Relaxed crystal structures

Cu5GeP (P4/mmm), relaxed in r2SCAN:
{"group": "P4/mmm", "cell": {"a": 3.868, "c": 6.021}, "sites": [["Cu", "1a", 0, 0, 0], ["Cu", "4i", 0, 0.5, 0.2812], ["Ge", "1c", 0.5, 0.5, 0], ["P", "1b", 0, 0, 0.5]]}

La2Cu5Ge3 (Ibam), relaxed in r2SCAN:
{"group": "Ibam", "cell": {"a": 9.883, "b": 11.932, "c": 6.049}, "sites": [["La", "8j", 0.2502, 0.3755, 0], ["Cu", "4a", 0, 0, 0.25], ["Cu", "8g", 0, 0.245, 0.25], ["Cu", "8j", 0.1235, 0.6235, 0], ["Ge", "4b", 0.5, 0, 0.25], ["Ge", "8j", 0.1319, 0.1272, 0]]}

La2Cu5Ge3 (P4mm), relaxed in r2SCAN:
{"group": "P4mm", "cell": {"a": 4.222, "c": 10.019}, "sites": [["La", "1a", 0, 0, 0], ["La", "1b", 0.5, 0.5, 0.4947], ["Cu", "2c", 0.5, 0, 0.2466], ["Cu", "2c", 0.5, 0, 0.7483], ["Cu", "1a", 0, 0, 0.3757], ["Ge", "1a", 0, 0, 0.6192], ["Ge", "1b", 0.5, 0.5, 0.8731], ["Ge", "1b", 0.5, 0.5, 0.1296]]}

CaCu3Ge2 (P6/mmm), relaxed in r2SCAN:
{"group": "P6/mmm", "cell": {"a": 5.384, "c": 3.886}, "sites": [["Ca", "1a", 0, 0, 0], ["Cu", "3g", 0.5, 0, 0.5], ["Ge", "2c", "1/3", "2/3", 0]]}

CaCu3Ge2 (C2/m), relaxed in r2SCAN:
{"group": "C2/m", "cell": {"a": 15.264, "b": 3.962, "c": 7.232, "beta": 114.66}, "sites": [["Ca", "4i", 0.1503, 0, 0.0681], ["Cu", "4i", 0.0373, 0, 0.3771], ["Cu", "4i", 0.3136, 0, 0.5484], ["Cu", "4i", 0.4114, 0, 0.3455], ["Ge", "4i", 0.1911, 0, 0.6815], ["Ge", "4i", 0.4785, 0, 0.8155]]}
